Relaxed crystal structures

In31TcTe16Se32 (Cm), relaxed in r2SCAN+rVV10:
{"group": "Cm", "cell": {"a": 27.492, "b": 15.35, "c": 15.404, "beta": 123.89}, "sites": [["In", "2a", 0, 0, 0], ["In", "2a", 0.0004, 0, 0.2291], ["In", "2a", 0.0011, 0, 0.7344], ["In", "2a", 0.4993, 0, 0.9991], ["In", "2a", 0.5004, 0, 0.2302], ["In", "2a", 0.4999, 0, 0.7296], ["In", "2a", 0.5007, 0, 0.5], ["In", "4b", 0.1224, 0.1138, 0.4906], ["In", "4b", 0.1251, 0.3848, 0.4892], ["In", "4b", 0.1247, 0.385, 0.9893], ["In", "4b", 0.1257, 0.1152, 0.9911], ["In", "4b", 0.2494, 0.2495, 0.7297], ["In", "4b", 0.2498, 0.2482, 0.5007], ["In", "4b", 0.2502, 0.2506, 0.2303], ["In", "4b", 0.25, 0.2508, 1], ["In", "4b", 0.3737, 0.3665, 0.4883], ["In", "4b", 0.3752, 0.1353, 0.4893], ["In", "4b", 0.3748, 0.135, 0.9907], ["In", "4b", 0.3746, 0.3655, 0.9882], ["Tc", "2a", 0.9935, 0, 0.4963], ["Te", "2a", 0.2972, 0, 0.4109], ["Te", "2a", 0.2966, 0, 0.9136], ["Te", "2a", 0.4223, 0, 0.2876], ["Te", "2a", 0.4217, 0, 0.7864], ["Te", "2a", 0.7945, 0, 0.4133], ["Te", "2a", 0.7961, 0, 0.9059], ["Te", "2a", 0.9214, 0, 0.7873], ["Te", "2a", 0.9241, 0, 0.2912], ["Te", "4b", 0.0459, 0.2513, 0.4115], ["Te", "4b", 0.0468, 0.2494, 0.9108], ["Te", "4b", 0.1724, 0.2495, 0.2878], ["Te", "4b", 0.1716, 0.2504, 0.7877], ["Se", "2a", 0.1071, 0, 0.6011], ["Se", "2a", 0.1135, 0, 0.106], ["Se", "2a", 0.1137, 0, 0.3526], ["Se", "2a", 0.1143, 0, 0.8522], ["Se", "2a", 0.6128, 0, 0.1046], ["Se", "2a", 0.6134, 0, 0.8507], ["Se", "2a", 0.6139, 0, 0.3508], ["Se", "2a", 0.614, 0, 0.6055], ["Se", "4b", 0.2366, 0.1219, 0.6029], ["Se", "4b", 0.2382, 0.3779, 0.1034], ["Se", "4b", 0.2391, 0.123, 0.1041], ["Se", "4b", 0.2386, 0.3768, 0.6035], ["Se", "4b", 0.363, 0.2489, 0.8507], ["Se", "4b", 0.3634, 0.2516, 0.1055], ["Se", "4b", 0.3636, 0.2499, 0.6051], ["Se", "4b", 0.3639, 0.2513, 0.3512], ["Se", "4b", 0.4883, 0.1274, 0.1032], ["Se", "4b", 0.4882, 0.3721, 0.1023], ["Se", "4b", 0.4879, 0.3792, 0.5993], ["Se", "4b", 0.4888, 0.1276, 0.6033]]}

In31RuTe16Se32 (Cm), relaxed in r2SCAN+rVV10:
{"group": "Cm", "cell": {"a": 27.357, "b": 15.354, "c": 15.313, "beta": 123.53}, "sites": [["In", "2a", 0, 0, 0], ["In", "2a", 0.0002, 0, 0.5002], ["In", "2a", 0.001, 0, 0.2313], ["In", "2a", 0.5001, 0, 0.5036], ["In", "2a", 0.5006, 0, 0.2261], ["In", "2a", 0.5028, 0, 0.9938], ["In", "2a", 0.9993, 0, 0.7298], ["In", "4b", 0.1254, 0.1351, 0.241], ["In", "4b", 0.1246, 0.1355, 0.7397], ["In", "4b", 0.1251, 0.3675, 0.748], ["In", "4b", 0.1264, 0.3656, 0.2402], ["In", "4b", 0.2489, 0.2503, 0.7286], ["In", "4b", 0.25, 0.2509, 0.4995], ["In", "4b", 0.2505, 0.2491, 0.0005], ["In", "4b", 0.2516, 0.2492, 0.2317], ["In", "4b", 0.3746, 0.385, 0.7404], ["In", "4b", 0.3764, 0.1155, 0.735], ["In", "4b", 0.3759, 0.3846, 0.2409], ["In", "4b", 0.3766, 0.1146, 0.2403], ["Ru", "2a", 0.4986, 0, 0.7337], ["Te", "2a", 0.0783, 0, 0.942], ["Te", "2a", 0.0793, 0, 0.4438], ["Te", "2a", 0.2025, 0, 0.8135], ["Te", "2a", 0.2036, 0, 0.3198], ["Te", "2a", 0.5767, 0, 0.4401], ["Te", "2a", 0.5807, 0, 0.9325], ["Te", "2a", 0.705, 0, 0.3203], ["Te", "2a", 0.7053, 0, 0.8226], ["Te", "4b", 0.3281, 0.2488, 0.9409], ["Te", "4b", 0.3295, 0.2505, 0.4442], ["Te", "4b", 0.4538, 0.2517, 0.817], ["Te", "4b", 0.4546, 0.2498, 0.3201], ["Se", "2a", 0.3871, 0, 0.1222], ["Se", "2a", 0.3865, 0, 0.3788], ["Se", "2a", 0.3889, 0, 0.8749], ["Se", "2a", 0.3921, 0, 0.6229], ["Se", "2a", 0.886, 0, 0.6236], ["Se", "2a", 0.8863, 0, 0.8799], ["Se", "2a", 0.8875, 0, 0.1249], ["Se", "2a", 0.8867, 0, 0.3794], ["Se", "4b", 0.011, 0.128, 0.6262], ["Se", "4b", 0.0105, 0.3839, 0.6444], ["Se", "4b", 0.0119, 0.1278, 0.1269], ["Se", "4b", 0.013, 0.3735, 0.122], ["Se", "4b", 0.135, 0.2545, 0.6257], ["Se", "4b", 0.1364, 0.2511, 0.3791], ["Se", "4b", 0.1368, 0.2474, 0.8823], ["Se", "4b", 0.1381, 0.2493, 0.1254], ["Se", "4b", 0.261, 0.3782, 0.6261], ["Se", "4b", 0.2621, 0.1228, 0.6259], ["Se", "4b", 0.2623, 0.377, 0.1271], ["Se", "4b", 0.263, 0.1217, 0.1279]]}

In31IrTe16Se32 (Cm), relaxed in r2SCAN+rVV10:
{"group": "Cm", "cell": {"a": 27.263, "b": 15.341, "c": 15.258, "beta": 123.23}, "sites": [["In", "2a", 0, 0, 0], ["In", "2a", 0.0004, 0, 0.5003], ["In", "2a", 0.0013, 0, 0.7702], ["In", "2a", 0.496, 0, 0.5098], ["In", "2a", 0.5001, 0, 0.2756], ["In", "2a", 0.5032, 0, 0.9942], ["In", "2a", 0.9989, 0, 0.2683], ["In", "4b", 0.1227, 0.3857, 0.7675], ["In", "4b", 0.1241, 0.1156, 0.259], ["In", "4b", 0.124, 0.3857, 0.2612], ["In", "4b", 0.126, 0.1151, 0.7595], ["In", "4b", 0.2484, 0.2508, 0.2687], ["In", "4b", 0.2501, 0.2488, 0.0011], ["In", "4b", 0.2498, 0.2506, 0.5005], ["In", "4b", 0.2515, 0.2507, 0.7723], ["In", "4b", 0.3733, 0.1339, 0.2592], ["In", "4b", 0.3748, 0.3648, 0.2592], ["In", "4b", 0.3764, 0.1323, 0.7525], ["In", "4b", 0.376, 0.3645, 0.7603], ["Ir", "2a", 0.4938, 0, 0.7425], ["Te", "2a", 0.2942, 0, 0.1774], ["Te", "2a", 0.2959, 0, 0.6781], ["Te", "2a", 0.4079, 0, 0.5528], ["Te", "2a", 0.427, 0, 0.0601], ["Te", "2a", 0.7967, 0, 0.1812], ["Te", "2a", 0.798, 0, 0.6871], ["Te", "2a", 0.9204, 0, 0.056], ["Te", "2a", 0.9218, 0, 0.5585], ["Te", "4b", 0.0464, 0.248, 0.6833], ["Te", "4b", 0.0456, 0.2509, 0.1799], ["Te", "4b", 0.1702, 0.2484, 0.0566], ["Te", "4b", 0.172, 0.2521, 0.5602], ["Se", "2a", 0.1123, 0, 0.375], ["Se", "2a", 0.1135, 0, 0.1204], ["Se", "2a", 0.1141, 0, 0.6196], ["Se", "2a", 0.1146, 0, 0.8767], ["Se", "2a", 0.6023, 0, 0.8748], ["Se", "2a", 0.61, 0, 0.6254], ["Se", "2a", 0.6135, 0, 0.3801], ["Se", "2a", 0.6162, 0, 0.1237], ["Se", "4b", 0.2372, 0.3779, 0.8751], ["Se", "4b", 0.2377, 0.1226, 0.3733], ["Se", "4b", 0.2376, 0.3784, 0.3733], ["Se", "4b", 0.2396, 0.1217, 0.8742], ["Se", "4b", 0.3618, 0.2504, 0.3747], ["Se", "4b", 0.3638, 0.2487, 0.1206], ["Se", "4b", 0.3636, 0.2527, 0.6171], ["Se", "4b", 0.3656, 0.2453, 0.8746], ["Se", "4b", 0.4865, 0.1258, 0.3798], ["Se", "4b", 0.4883, 0.3719, 0.3731], ["Se", "4b", 0.4905, 0.1132, 0.8472], ["Se", "4b", 0.4895, 0.3716, 0.874]]}

In31MoTe16Se32 (Cm), relaxed in r2SCAN+rVV10:
{"group": "Cm", "cell": {"a": 27.387, "b": 15.362, "c": 15.317, "beta": 123.54}, "sites": [["In", "2a", 0, 0, 0], ["In", "2a", 0.0004, 0, 0.27], ["In", "2a", 0.0011, 0, 0.5009], ["In", "2a", 0.0005, 0, 0.77], ["In", "2a", 0.4975, 0, 0.7727], ["In", "2a", 0.5008, 0, 0.4995], ["In", "2a", 0.5033, 0, 0.2677], ["In", "4b", 0.1241, 0.3659, 0.0135], ["In", "4b", 0.1251, 0.135, 0.0101], ["In", "4b", 0.1256, 0.1352, 0.5103], ["In", "4b", 0.1268, 0.366, 0.5117], ["In", "4b", 0.2504, 0.2501, 0.2698], ["In", "4b", 0.2497, 0.2496, 0.9991], ["In", "4b", 0.2513, 0.25, 0.501], ["In", "4b", 0.2506, 0.2501, 0.7696], ["In", "4b", 0.3752, 0.3848, 0.0103], ["In", "4b", 0.3756, 0.1148, 0.5095], ["In", "4b", 0.3759, 0.3847, 0.5105], ["In", "4b", 0.3767, 0.1144, 0.0059], ["Mo", "2a", 0.5035, 0, 0.0118], ["Te", "2a", 0.0788, 0, 0.2123], ["Te", "2a", 0.0793, 0, 0.7133], ["Te", "2a", 0.2032, 0, 0.0861], ["Te", "2a", 0.2036, 0, 0.5879], ["Te", "2a", 0.5759, 0, 0.7139], ["Te", "2a", 0.5863, 0, 0.2186], ["Te", "2a", 0.703, 0, 0.0873], ["Te", "2a", 0.7055, 0, 0.5955], ["Te", "4b", 0.3283, 0.2491, 0.2115], ["Te", "4b", 0.3296, 0.2506, 0.7134], ["Te", "4b", 0.454, 0.2494, 0.5894], ["Te", "4b", 0.454, 0.2507, 0.0876], ["Se", "2a", 0.3845, 0, 0.6472], ["Se", "2a", 0.3873, 0, 0.3931], ["Se", "2a", 0.3893, 0, 0.1469], ["Se", "2a", 0.3919, 0, 0.8922], ["Se", "2a", 0.8869, 0, 0.1496], ["Se", "2a", 0.8871, 0, 0.6493], ["Se", "2a", 0.8867, 0, 0.8939], ["Se", "2a", 0.8877, 0, 0.3947], ["Se", "4b", 0.0099, 0.3785, 0.9082], ["Se", "4b", 0.0122, 0.1277, 0.3967], ["Se", "4b", 0.0117, 0.1278, 0.8964], ["Se", "4b", 0.0134, 0.3735, 0.3956], ["Se", "4b", 0.136, 0.2521, 0.895], ["Se", "4b", 0.1367, 0.2485, 0.151], ["Se", "4b", 0.1371, 0.2501, 0.6496], ["Se", "4b", 0.138, 0.2507, 0.3953], ["Se", "4b", 0.2622, 0.1224, 0.3965], ["Se", "4b", 0.2617, 0.3775, 0.8964], ["Se", "4b", 0.2624, 0.3777, 0.3968], ["Se", "4b", 0.2628, 0.1221, 0.8962]]}

In31NbTe16Se32 (Cm), relaxed in r2SCAN+rVV10:
{"group": "Cm", "cell": {"a": 27.562, "b": 15.381, "c": 15.401, "beta": 123.96}, "sites": [["In", "2a", 0, 0, 0], ["In", "2a", 0.0005, 0, 0.4985], ["In", "2a", 0.0014, 0, 0.2308], ["In", "2a", 0.5006, 0, 0], ["In", "2a", 0.5012, 0, 0.2305], ["In", "2a", 0.5008, 0, 0.5001], ["In", "2a", 0.5007, 0, 0.7302], ["In", "4b", 0.1261, 0.1346, 0.2401], ["In", "4b", 0.1259, 0.3649, 0.2395], ["In", "4b", 0.1258, 0.365, 0.74], ["In", "4b", 0.127, 0.1345, 0.7407], ["In", "4b", 0.2509, 0.2499, 0.2299], ["In", "4b", 0.2512, 0.2504, 0.4999], ["In", "4b", 0.2506, 0.2503, 0.7292], ["In", "4b", 0.2509, 0.2497, 0.9999], ["In", "4b", 0.3759, 0.115, 0.2402], ["In", "4b", 0.3759, 0.115, 0.7406], ["In", "4b", 0.3757, 0.3848, 0.2393], ["In", "4b", 0.3765, 0.3844, 0.7421], ["Nb", "2a", 0.0009, 0, 0.7231], ["Te", "2a", 0.0748, 0, 0.9366], ["Te", "2a", 0.0795, 0, 0.4438], ["Te", "2a", 0.2043, 0, 0.3215], ["Te", "2a", 0.2053, 0, 0.818], ["Te", "2a", 0.5788, 0, 0.4434], ["Te", "2a", 0.5786, 0, 0.943], ["Te", "2a", 0.7038, 0, 0.3171], ["Te", "2a", 0.7037, 0, 0.8178], ["Te", "4b", 0.3284, 0.2497, 0.9421], ["Te", "4b", 0.329, 0.2507, 0.4427], ["Te", "4b", 0.4543, 0.2492, 0.8194], ["Te", "4b", 0.4538, 0.2501, 0.3181], ["Se", "2a", 0.3875, 0, 0.379], ["Se", "2a", 0.3874, 0, 0.6248], ["Se", "2a", 0.3872, 0, 0.8791], ["Se", "2a", 0.3878, 0, 0.1249], ["Se", "2a", 0.8865, 0, 0.879], ["Se", "2a", 0.8871, 0, 0.3779], ["Se", "2a", 0.8879, 0, 0.1248], ["Se", "2a", 0.8909, 0, 0.6303], ["Se", "4b", 0.0124, 0.3728, 0.6269], ["Se", "4b", 0.0126, 0.1258, 0.6289], ["Se", "4b", 0.0127, 0.1275, 0.1277], ["Se", "4b", 0.0126, 0.3728, 0.1269], ["Se", "4b", 0.1372, 0.2501, 0.6239], ["Se", "4b", 0.1375, 0.2495, 0.8785], ["Se", "4b", 0.1376, 0.2494, 0.1242], ["Se", "4b", 0.1378, 0.2502, 0.3787], ["Se", "4b", 0.2625, 0.123, 0.6262], ["Se", "4b", 0.2624, 0.3771, 0.1262], ["Se", "4b", 0.2626, 0.1226, 0.1267], ["Se", "4b", 0.2628, 0.3774, 0.6266]]}

PtIn31Te16Se32 (Cm), relaxed in r2SCAN+rVV10:
{"group": "Cm", "cell": {"a": 27.393, "b": 15.317, "c": 15.47, "beta": 123.94}, "sites": [["Pt", "2a", 0, 0, 0], ["In", "2a", 0.0204, 0, 0.5218], ["In", "2a", 0.0211, 0, 0.2604], ["In", "2a", 0.0221, 0, 0.7481], ["In", "2a", 0.5181, 0, 0.5208], ["In", "2a", 0.5204, 0, 0.0227], ["In", "2a", 0.5198, 0, 0.2521], ["In", "2a", 0.5202, 0, 0.7528], ["In", "4b", 0.1383, 0.1141, 0.0101], ["In", "4b", 0.1443, 0.3846, 0.0105], ["In", "4b", 0.1441, 0.385, 0.5119], ["In", "4b", 0.1465, 0.1151, 0.5153], ["In", "4b", 0.2677, 0.25, 0.2532], ["In", "4b", 0.2692, 0.2461, 0.0255], ["In", "4b", 0.2702, 0.251, 0.7551], ["In", "4b", 0.2704, 0.252, 0.5255], ["In", "4b", 0.3935, 0.3676, 0.0137], ["In", "4b", 0.3939, 0.135, 0.5143], ["In", "4b", 0.395, 0.1357, 0.0121], ["In", "4b", 0.3948, 0.3654, 0.5102], ["Te", "2a", 0.3152, 0, 0.4394], ["Te", "2a", 0.3167, 0, 0.9332], ["Te", "2a", 0.4412, 0, 0.3086], ["Te", "2a", 0.4422, 0, 0.8108], ["Te", "2a", 0.8128, 0, 0.9385], ["Te", "2a", 0.8158, 0, 0.4289], ["Te", "2a", 0.9405, 0, 0.3113], ["Te", "2a", 0.9432, 0, 0.8044], ["Te", "4b", 0.0631, 0.2534, 0.9301], ["Te", "4b", 0.0664, 0.2486, 0.4329], ["Te", "4b", 0.1911, 0.2514, 0.3139], ["Te", "4b", 0.1923, 0.2479, 0.8129], ["Se", "2a", 0.1153, 0, 0.1099], ["Se", "2a", 0.1343, 0, 0.6299], ["Se", "2a", 0.1352, 0, 0.3774], ["Se", "2a", 0.1349, 0, 0.8767], ["Se", "2a", 0.632, 0, 0.6266], ["Se", "2a", 0.634, 0, 0.1275], ["Se", "2a", 0.6338, 0, 0.3745], ["Se", "2a", 0.6342, 0, 0.8735], ["Se", "4b", 0.0075, 0.1129, 0.1186], ["Se", "4b", 0.0078, 0.3727, 0.6256], ["Se", "4b", 0.009, 0.1291, 0.623], ["Se", "4b", 0.009, 0.3722, 0.1265], ["Se", "4b", 0.2534, 0.1214, 0.1267], ["Se", "4b", 0.2582, 0.376, 0.1269], ["Se", "4b", 0.2581, 0.3786, 0.6286], ["Se", "4b", 0.2602, 0.1237, 0.6298], ["Se", "4b", 0.3819, 0.2474, 0.3734], ["Se", "4b", 0.3836, 0.2488, 0.1292], ["Se", "4b", 0.3842, 0.2532, 0.6295], ["Se", "4b", 0.3842, 0.2531, 0.8763]]}

PdIn31Te16Se32 (P1), relaxed in r2SCAN+rVV10:
{"group": "P1", "cell": {"a": 15.338, "b": 15.431, "c": 15.722, "alpha": 119.17, "beta": 119.37, "gamma": 89.88}, "sites": [["Pd", "1a", 0.967, 0.3715, -0.0263], ["In", "1a", 0.2306, 0.3775, 0.2396], ["In", "1a", 0.0117, 0.1128, 0.0069], ["In", "1a", 0.0033, 0.3677, 0.2405], ["In", "1a", -0.0005, 0.3859, 0.4997], ["In", "1a", 0.2368, 0.3745, 0.7505], ["In", "1a", -0.0005, 0.1133, 0.4975], ["In", "1a", 0.0011, 0.3692, 0.7429], ["In", "1a", -0.0003, 0.8826, 0], ["In", "1a", 0.2432, 0.8804, 0.2535], ["In", "1a", 0.0051, 0.6184, 0.0029], ["In", "1a", 0.012, 0.8715, 0.2511], ["In", "1a", 0.0007, 0.8854, 0.5017], ["In", "1a", 0.2416, 0.8726, 0.7473], ["In", "1a", -0.0021, 0.6136, 0.4962], ["In", "1a", 0.0147, 0.8744, 0.7535], ["In", "1a", 0.4969, 0.3841, 0.0007], ["In", "1a", 0.7371, 0.3726, 0.2491], ["In", "1a", 0.5004, 0.1141, 0.0006], ["In", "1a", 0.5064, 0.3726, 0.249], ["In", "1a", 0.4935, 0.3899, 0.5001], ["In", "1a", 0.7415, 0.3839, 0.7568], ["In", "1a", 0.5037, 0.1211, 0.5037], ["In", "1a", 0.5078, 0.3758, 0.7511], ["In", "1a", 0.5013, 0.8829, -0.0019], ["In", "1a", 0.7404, 0.8712, 0.2487], ["In", "1a", 0.497, 0.6146, 0.0014], ["In", "1a", 0.5117, 0.8775, 0.2513], ["In", "1a", 0.5024, 0.8899, 0.5014], ["In", "1a", 0.7425, 0.8766, 0.7494], ["In", "1a", 0.5, 0.6178, 0.4972], ["In", "1a", 0.5123, 0.8771, 0.7497], ["Te", "1a", 0.2931, 0.2938, 0.0881], ["Te", "1a", 0.4186, 0.177, 0.3463], ["Te", "1a", 0.2938, 0.2968, 0.5939], ["Te", "1a", 0.4206, 0.1718, 0.8443], ["Te", "1a", 0.2976, 0.7989, 0.0948], ["Te", "1a", 0.4245, 0.6778, 0.3433], ["Te", "1a", 0.2986, 0.7982, 0.5911], ["Te", "1a", 0.4213, 0.6704, 0.8435], ["Te", "1a", 0.7889, 0.2897, 0.0882], ["Te", "1a", 0.9212, 0.1732, 0.3436], ["Te", "1a", 0.7875, 0.302, 0.5902], ["Te", "1a", 0.9642, 0.1813, 0.8635], ["Te", "1a", 0.798, 0.7905, 0.0927], ["Te", "1a", 0.9212, 0.6734, 0.3421], ["Te", "1a", 0.8008, 0.7987, 0.5944], ["Te", "1a", 0.923, 0.6711, 0.8426], ["Se", "1a", 0.0897, 0.4757, 0.1977], ["Se", "1a", 0.3552, 0.4944, 0.4694], ["Se", "1a", 0.119, 0.2392, 0.2333], ["Se", "1a", 0.1117, 0.4857, 0.4701], ["Se", "1a", 0.1095, 0.4897, 0.7282], ["Se", "1a", 0.3577, 0.4884, 0.9784], ["Se", "1a", 0.1098, 0.2349, 0.7254], ["Se", "1a", 0.0925, 0.4675, 0.9693], ["Se", "1a", 0.1112, 0.9905, 0.2278], ["Se", "1a", 0.3646, 0.9947, 0.481], ["Se", "1a", 0.1215, 0.7381, 0.2308], ["Se", "1a", 0.1171, 0.9882, 0.4787], ["Se", "1a", 0.1164, 0.9902, 0.7292], ["Se", "1a", 0.3619, 0.9856, 0.9753], ["Se", "1a", 0.1157, 0.7336, 0.7242], ["Se", "1a", 0.1229, 0.9818, 0.9814], ["Se", "1a", 0.6113, 0.4895, 0.2279], ["Se", "1a", 0.8603, 0.4893, 0.4767], ["Se", "1a", 0.6118, 0.2353, 0.2284], ["Se", "1a", 0.6136, 0.4886, 0.477], ["Se", "1a", 0.6082, 0.4944, 0.7287], ["Se", "1a", 0.8674, 0.4978, 0.9861], ["Se", "1a", 0.6165, 0.2417, 0.7317], ["Se", "1a", 0.6134, 0.4883, 0.9788], ["Se", "1a", 0.6161, 0.9892, 0.2258], ["Se", "1a", 0.8613, 0.9881, 0.4765], ["Se", "1a", 0.613, 0.7367, 0.2291], ["Se", "1a", 0.6185, 0.9938, 0.4791], ["Se", "1a", 0.6172, 0.9939, 0.7289], ["Se", "1a", 0.8643, 0.9902, 0.9771], ["Se", "1a", 0.6153, 0.738, 0.7256], ["Se", "1a", 0.6174, 0.9884, 0.9773]]}

AgIn31Te16Se32 (Cm), relaxed in r2SCAN+rVV10:
{"group": "Cm", "cell": {"a": 27.388, "b": 15.367, "c": 15.305, "beta": 123.57}, "sites": [["Ag", "2a", 0, 0, 0], ["In", "2a", 0.0012, 0, 0.2554], ["In", "2a", 0.4973, 0, 0.9852], ["In", "2a", 0.4975, 0, 0.2546], ["In", "2a", 0.4986, 0, 0.4861], ["In", "2a", 0.4986, 0, 0.7558], ["In", "2a", 0.9946, 0, 0.7603], ["In", "2a", 0.9972, 0, 0.4851], ["In", "4b", 0.1188, 0.1339, 0.9924], ["In", "4b", 0.1227, 0.3648, 0.4945], ["In", "4b", 0.1227, 0.3646, 0.9965], ["In", "4b", 0.1239, 0.1344, 0.4987], ["In", "4b", 0.2472, 0.2482, 0.254], ["In", "4b", 0.2482, 0.2496, 0.4855], ["In", "4b", 0.2483, 0.2508, 0.7558], ["In", "4b", 0.2482, 0.2511, 0.9858], ["In", "4b", 0.3725, 0.1152, 0.9951], ["In", "4b", 0.3722, 0.3855, 0.4936], ["In", "4b", 0.3734, 0.1153, 0.4961], ["In", "4b", 0.3762, 0.3865, 0.9882], ["Te", "2a", 0.0723, 0, 0.6988], ["Te", "2a", 0.0831, 0, 0.2034], ["Te", "2a", 0.1979, 0, 0.0686], ["Te", "2a", 0.2025, 0, 0.5798], ["Te", "2a", 0.5762, 0, 0.1978], ["Te", "2a", 0.5772, 0, 0.6988], ["Te", "2a", 0.7006, 0, 0.0746], ["Te", "2a", 0.7007, 0, 0.5711], ["Te", "4b", 0.3265, 0.2502, 0.1985], ["Te", "4b", 0.3266, 0.249, 0.698], ["Te", "4b", 0.4511, 0.2512, 0.5758], ["Te", "4b", 0.452, 0.2481, 0.0691], ["Se", "2a", 0.384, 0, 0.1345], ["Se", "2a", 0.3839, 0, 0.8787], ["Se", "2a", 0.3852, 0, 0.3802], ["Se", "2a", 0.385, 0, 0.6353], ["Se", "2a", 0.8813, 0, 0.631], ["Se", "2a", 0.8837, 0, 0.3765], ["Se", "2a", 0.8859, 0, 0.8707], ["Se", "2a", 0.8881, 0, 0.1303], ["Se", "4b", 0.006, 0.1279, 0.8843], ["Se", "4b", 0.0093, 0.3722, 0.3815], ["Se", "4b", 0.0092, 0.3722, 0.8818], ["Se", "4b", 0.0104, 0.1269, 0.3818], ["Se", "4b", 0.1337, 0.249, 0.1351], ["Se", "4b", 0.1347, 0.2479, 0.38], ["Se", "4b", 0.1345, 0.2503, 0.8803], ["Se", "4b", 0.1346, 0.2512, 0.6355], ["Se", "4b", 0.259, 0.1228, 0.8817], ["Se", "4b", 0.2587, 0.3766, 0.3801], ["Se", "4b", 0.2598, 0.1214, 0.3824], ["Se", "4b", 0.2619, 0.3779, 0.8837]]}

AgIn31Te16Se32 (P1), no spin, relaxed in r2SCAN+rVV10:
{"group": "P1", "cell": {"a": 15.343, "b": 15.408, "c": 15.825, "alpha": 119.35, "beta": 119.49, "gamma": 89.69}, "sites": [["Ag", "1a", 0.972, 0.3704, -0.0223], ["In", "1a", 0.2301, 0.3857, 0.2449], ["In", "1a", 0.0108, 0.1162, 0.007], ["In", "1a", 0.0056, 0.375, 0.2456], ["In", "1a", -0.0018, 0.3843, 0.4976], ["In", "1a", 0.2375, 0.3743, 0.7483], ["In", "1a", -0.0012, 0.1133, 0.4965], ["In", "1a", 0.0039, 0.374, 0.7434], ["In", "1a", -0.0006, 0.885, 0.0009], ["In", "1a", 0.2422, 0.881, 0.2524], ["In", "1a", 0.0052, 0.6165, 0.0008], ["In", "1a", 0.012, 0.8714, 0.2504], ["In", "1a", 0.002, 0.8859, 0.5027], ["In", "1a", 0.242, 0.8718, 0.7478], ["In", "1a", -0.0018, 0.6139, 0.4985], ["In", "1a", 0.0173, 0.8793, 0.7569], ["In", "1a", 0.4976, 0.3836, 0], ["In", "1a", 0.7364, 0.3738, 0.2504], ["In", "1a", 0.5003, 0.1142, 0.0003], ["In", "1a", 0.5043, 0.3729, 0.2479], ["In", "1a", 0.4947, 0.3895, 0.5004], ["In", "1a", 0.7436, 0.3843, 0.7562], ["In", "1a", 0.5043, 0.1207, 0.5032], ["In", "1a", 0.5099, 0.3758, 0.7511], ["In", "1a", 0.5022, 0.8834, -0.0008], ["In", "1a", 0.7409, 0.8707, 0.2491], ["In", "1a", 0.498, 0.6141, 0.0004], ["In", "1a", 0.5115, 0.877, 0.2512], ["In", "1a", 0.5006, 0.8896, 0.5013], ["In", "1a", 0.7427, 0.8805, 0.7517], ["In", "1a", 0.5004, 0.6181, 0.4987], ["In", "1a", 0.5123, 0.8765, 0.7505], ["Te", "1a", 0.2904, 0.3021, 0.0914], ["Te", "1a", 0.4198, 0.176, 0.3462], ["Te", "1a", 0.2959, 0.296, 0.5938], ["Te", "1a", 0.4211, 0.1707, 0.8439], ["Te", "1a", 0.2973, 0.7994, 0.0949], ["Te", "1a", 0.4228, 0.6766, 0.3442], ["Te", "1a", 0.2985, 0.7949, 0.5919], ["Te", "1a", 0.4229, 0.6702, 0.8439], ["Te", "1a", 0.7905, 0.2924, 0.0928], ["Te", "1a", 0.9189, 0.1711, 0.3416], ["Te", "1a", 0.7897, 0.3032, 0.5908], ["Te", "1a", 0.9601, 0.1742, 0.8549], ["Te", "1a", 0.7975, 0.7885, 0.0927], ["Te", "1a", 0.9209, 0.6734, 0.3449], ["Te", "1a", 0.803, 0.8117, 0.5993], ["Te", "1a", 0.9211, 0.6729, 0.8442], ["Se", "1a", 0.0949, 0.4885, 0.2142], ["Se", "1a", 0.3577, 0.4954, 0.4738], ["Se", "1a", 0.118, 0.2422, 0.2321], ["Se", "1a", 0.1129, 0.4864, 0.4741], ["Se", "1a", 0.1111, 0.4904, 0.7247], ["Se", "1a", 0.3578, 0.4876, 0.9756], ["Se", "1a", 0.1096, 0.2355, 0.723], ["Se", "1a", 0.1016, 0.4753, 0.9667], ["Se", "1a", 0.1102, 0.992, 0.228], ["Se", "1a", 0.3635, 0.9952, 0.4793], ["Se", "1a", 0.1209, 0.7376, 0.2283], ["Se", "1a", 0.1165, 0.9875, 0.4772], ["Se", "1a", 0.1189, 0.9918, 0.7297], ["Se", "1a", 0.3619, 0.9856, 0.975], ["Se", "1a", 0.1145, 0.7352, 0.7257], ["Se", "1a", 0.1231, 0.985, 0.9834], ["Se", "1a", 0.6091, 0.4894, 0.2265], ["Se", "1a", 0.8593, 0.4892, 0.477], ["Se", "1a", 0.6098, 0.2351, 0.227], ["Se", "1a", 0.6131, 0.4879, 0.4754], ["Se", "1a", 0.6093, 0.4945, 0.7283], ["Se", "1a", 0.8651, 0.4985, 0.984], ["Se", "1a", 0.6185, 0.2412, 0.7302], ["Se", "1a", 0.6147, 0.4872, 0.9783], ["Se", "1a", 0.6162, 0.989, 0.2262], ["Se", "1a", 0.8613, 0.9878, 0.476], ["Se", "1a", 0.6125, 0.7354, 0.2274], ["Se", "1a", 0.6178, 0.9914, 0.4783], ["Se", "1a", 0.614, 0.9946, 0.7284], ["Se", "1a", 0.8643, 0.9937, 0.9784], ["Se", "1a", 0.6179, 0.739, 0.7262], ["Se", "1a", 0.6177, 0.9881, 0.9775]]}
